Relaxed crystal structures

CaCoO2 (P-421m), relaxed in r2SCAN+U:
{"group": "P-42_1m", "cell": {"a": 5.428, "c": 3.455}, "sites": [["Ca", "2c", 0, 0.5, 0.3841], ["Co", "2a", 0, 0, 0], ["O", "4e", 0.2831, 0.7831, 0.1505]]}
